Relaxed structures from a DFT study of an N vacancy near the interface of Al2O3 on Al0.25Ga0.75N(0001)

They can include metastable forms and reference structures, such as a clean host or a free molecule. Learned potentials proposed many of the starting structures, and made any amorphous part.

A reaction's end (Al71Ga56H6N74O79, charge +1), relaxed in HSE06:
286
Lattice="11.4785 0 0 -0.4415 11.47 0 -0.3357 -0.4538 23.5157" pbc="T T T"
N 3.488 0.887 0.022
N 5.573 3.182 0.051
N 2.526 4.001 0.125
N 10.946 4.797 0.122
N 7.837 5.5 0.075
N 0.799 10.091 0.071
N 0.355 1.684 0.208
N 8.722 2.402 0.157
N 4.706 6.294 0.213
N 6.917 8.594 0.191
N 6.533 0.166 0.324
N 1.731 7.084 0.29
N 10.036 7.847 0.336
N 3.942 9.331 0.259
N 9.113 10.922 0.334
Al 5.172 1.461 0.727
Ga 2.181 2.182 0.725
Ga 7.347 3.722 0.684
Ga 10.475 3.009 0.751
Ga 4.316 4.468 0.766
Ga 1.218 5.257 0.806
Ga 9.567 6.002 0.81
Ga 6.534 6.767 0.783
Ga 2.563 10.626 0.761
Ga 10.954 11.341 0.808
Al 8.284 0.722 0.879
Al 3.482 7.576 0.853
Ga 0.352 8.353 0.857
Ga 8.662 9.095 0.902
Al 5.662 9.836 0.859
N 5.174 1.398 2.678
N 2.154 2.172 2.706
N 10.518 2.973 2.709
N 7.403 3.733 2.685
N 4.311 4.498 2.728
N 6.519 6.803 2.741
N 3.396 7.564 2.743
N 5.658 9.89 2.747
N 2.552 10.672 2.728
N 8.247 0.686 2.758
N 1.239 5.306 2.764
N 9.613 6.017 2.768
N 0.393 8.31 2.802
N 8.723 9.093 2.821
N 10.95 11.373 2.755
Al 6.511 0.18 3.32
Al 3.445 0.934 3.329
Ga 0.365 1.7 3.348
Ga 8.737 2.48 3.344
Ga 5.642 3.208 3.298
Ga 2.548 3.981 3.339
Ga 3.869 9.368 3.343
Ga 10.95 4.75 3.377
Ga 7.832 5.509 3.351
Ga 4.751 6.289 3.351
Al 1.681 7.047 3.378
Ga 10.068 7.81 3.38
Ga 6.952 8.581 3.403
Ga 0.809 10.118 3.395
Ga 9.166 10.891 3.387
N 6.546 0.169 5.22
N 3.42 0.902 5.261
N 0.32 1.723 5.316
N 8.792 2.48 5.309
N 5.658 3.24 5.257
N 2.548 3.979 5.301
N 10.935 4.71 5.344
N 7.819 5.556 5.309
N 4.795 6.32 5.317
N 1.671 7.036 5.285
N 10.041 7.843 5.336
N 3.846 9.39 5.303
N 0.833 10.13 5.349
N 9.185 10.84 5.346
N 6.991 8.567 5.36
Ga 5.223 1.446 5.823
Ga 8.303 0.683 5.909
Ga 2.099 2.199 5.921
Al 10.511 2.962 5.939
Ga 7.43 3.746 5.896
Ga 4.322 4.512 5.881
Ga 9.612 6.031 5.912
Al 6.534 6.81 5.905
Ga 3.434 7.587 5.917
Ga 0.351 8.329 5.932
Al 8.739 9.088 5.925
Ga 5.638 9.872 5.906
Al 2.559 10.63 5.904
Ga -0.082 -0.079 5.958
Ga 1.228 5.254 5.951
N 5.253 1.476 7.76
N 4.269 4.497 7.835
N 6.534 6.812 7.799
N 8.755 9.101 7.827
N 2.581 10.627 7.834
N -0.046 -0.05 7.925
N 8.31 0.709 7.875
N 2.084 2.209 7.941
N 10.516 2.907 7.854
N 7.463 3.718 7.853
N 1.265 5.217 7.941
N 9.63 6.018 7.857
N 3.438 7.638 7.883
N 0.358 8.321 7.888
N 5.585 9.886 7.868
Ga 3.501 0.956 8.306
Al 8.761 2.457 8.443
Ga 5.658 3.262 8.396
Ga 4.761 6.302 8.409
Ga 6.963 8.622 8.433
Ga 6.535 0.196 8.471
Al 0.331 1.687 8.548
Al 2.58 3.955 8.494
Ga 10.911 4.721 8.499
Ga 7.854 5.537 8.455
Ga 1.683 7.052 8.501
Ga 10.06 7.797 8.495
Al 3.86 9.393 8.478
Ga 0.812 10.1 8.53
Ga 9.205 10.884 8.493
H 3.997 1.026 9.961
N 8.757 2.48 10.328
N 5.626 3.313 10.339
N 4.757 6.273 10.335
N 2.642 3.91 10.422
N 7.812 5.554 10.408
N 10.039 7.753 10.444
N 6.919 8.703 10.371
N 3.819 9.457 10.395
N 9.213 10.873 10.444
N 6.493 0.202 10.453
N 0.23 1.687 10.498
N 10.867 4.703 10.471
N 1.693 7.02 10.48
N 0.807 10.014 10.503
Ga 7.419 3.747 10.907
Ga 1.223 5.194 10.893
Ga 5.278 1.574 10.989
Al 4.373 4.551 10.993
Ga 6.498 6.87 10.957
Ga 3.493 7.582 10.974
Ga 8.732 9.103 11.003
Al 5.592 9.917 11.001
Ga 8.315 0.694 11.053
Al 10.414 2.954 11.05
Ga 0.3 8.211 11.144
Ga -0.082 -0.186 11.203
H 2.613 0.783 11.249
Ga 1.913 2.271 11.214
Ga 9.532 6.011 11.177
Al 2.436 10.404 11.266
H 8.336 0.722 12.591
O 4.653 2.01 12.747
O 7.292 3.332 12.724
O 1.13 5.017 12.716
O 6.614 7.346 12.719
O 5.347 9.909 12.738
O 4.718 4.751 12.755
O 3.89 7.493 12.771
O 9.079 8.954 12.821
O 10.357 3.006 12.871
O 9.006 6.102 13.01
O 0.234 7.877 13.046
O -0.224 10.731 13
O 2.596 10.656 12.993
O 1.792 2.497 13.085
Al 5.66 3.359 13.62
Al 8.172 7.641 13.563
Al 0.424 3.644 13.728
Al 5.352 8.285 13.706
Al 8.71 2.843 13.761
Al 3.997 6.051 13.793
Al 0.833 6.384 13.799
Al 4.187 10.706 13.867
Al 3.278 2.154 13.987
Al 10.573 9.186 13.967
Al 1.122 11.135 14.25
O 8.682 1.266 14.621
O -0.367 5.325 14.587
O 2.416 6.168 14.641
O 5.527 0.435 14.796
O 4.164 3.472 14.839
Al 9.327 5.696 14.809
O 6.982 8.551 14.752
O 5.119 6.768 14.906
O 4.298 9.293 14.897
O 3.082 0.674 14.98
O 9.609 7.592 14.987
O 0.431 0.779 15.113
O 6.704 2.904 15.058
O 9.012 3.95 15.052
O 0.723 9.616 15.138
O 9.471 10.194 15.119
Al 10.154 0.446 15.285
Al 7.043 1.077 15.438
O 0.807 3.356 15.442
O 7.525 5.848 15.537
Al 8.006 9.538 15.849
Al 6.517 7.233 16.017
Al 7.493 4.134 16.185
Al 4.507 0.758 16.361
Al -0.125 4.744 16.361
Al 2.362 6.35 16.416
O 7.256 11.004 16.405
Al 0.528 1.933 16.59
Al 4.34 3.844 16.59
Al 4.038 9.024 16.583
O 2.521 8.099 16.727
O 10.285 1.301 16.795
O 9.749 5.683 16.816
O 0.731 6.176 16.825
Al 0.979 9.082 16.79
Al 9.646 7.464 16.922
O 6.148 1.335 17.027
O 7.987 8.164 16.978
O 3.799 2.254 17.139
O 5.92 4.4 17.222
O 5.314 7.931 17.23
O 3.255 5.099 17.276
O 10.792 8.776 17.315
O 3.948 10.665 17.298
O -0.22 3.42 17.587
O 8.478 3.71 17.673
Al 7.153 0.284 17.933
O 1.494 1.332 18.023
Al 9.592 2.393 17.977
O 1.554 9.797 18.366
Al 9.069 5.245 18.574
O 8.471 1.103 18.658
Al 3.25 2.232 18.825
O 9.716 7.097 18.862
Al 5.877 4.54 19.05
Al 5.061 7.578 18.955
Al 10.272 9.218 18.987
Al 1.512 -0.09 19.113
O 5.89 10.703 19.089
O 2.095 3.593 19.227
O 8.672 10.018 19.219
Al 4.074 10.567 19.223
O -0.644 10.927 19.194
Al 2.915 5.218 19.253
O 4.636 5.913 19.294
O 1.668 6.559 19.348
O 3.731 8.728 19.254
Al 0.264 3.358 19.36
O 3.387 0.52 19.475
O 10.533 2.064 19.501
O 4.775 3.191 19.53
O 10.628 4.84 19.521
Al 1.933 8.361 19.532
Al 9.83 0.391 19.575
O 7.511 5.119 19.579
Al -0.199 6.572 19.709
Al 7.097 9.608 19.736
O 6.483 8.017 19.816
O 0.105 8.424 19.961
O 1.577 -0.353 21.026
O 6.701 2.003 21.23
O 0.535 3.524 21.232
O 3.032 5.042 21.179
O 3.971 10.523 21.192
O 9.272 0.523 21.298
O 2.038 8.58 21.348
O 3.395 2.201 21.431
Al 5.213 2.856 21.421
O 5.776 4.678 21.43
O 8.918 3.769 21.484
Al 7.574 5.044 21.52
O 10.804 6.29 21.47
O 7.223 9.674 21.505
Al 3.174 0.372 21.553
O 8.006 6.841 21.611
O 4.809 7.555 21.599
O 10.012 9.195 21.629
Al 0.465 9.514 21.636
Al 10.577 4.466 21.717
Al 8.319 2.039 21.776
Al 2.23 3.555 21.755
Al 6.613 7.99 21.76
Al 4.455 5.811 21.861
Al 3.658 8.918 21.908
Al 9.615 7.459 22.025
Al 8.736 10.392 22.031
H 0.014 1.209 22.704
H 6.227 -0.308 22.816
H 1.366 6.655 22.787
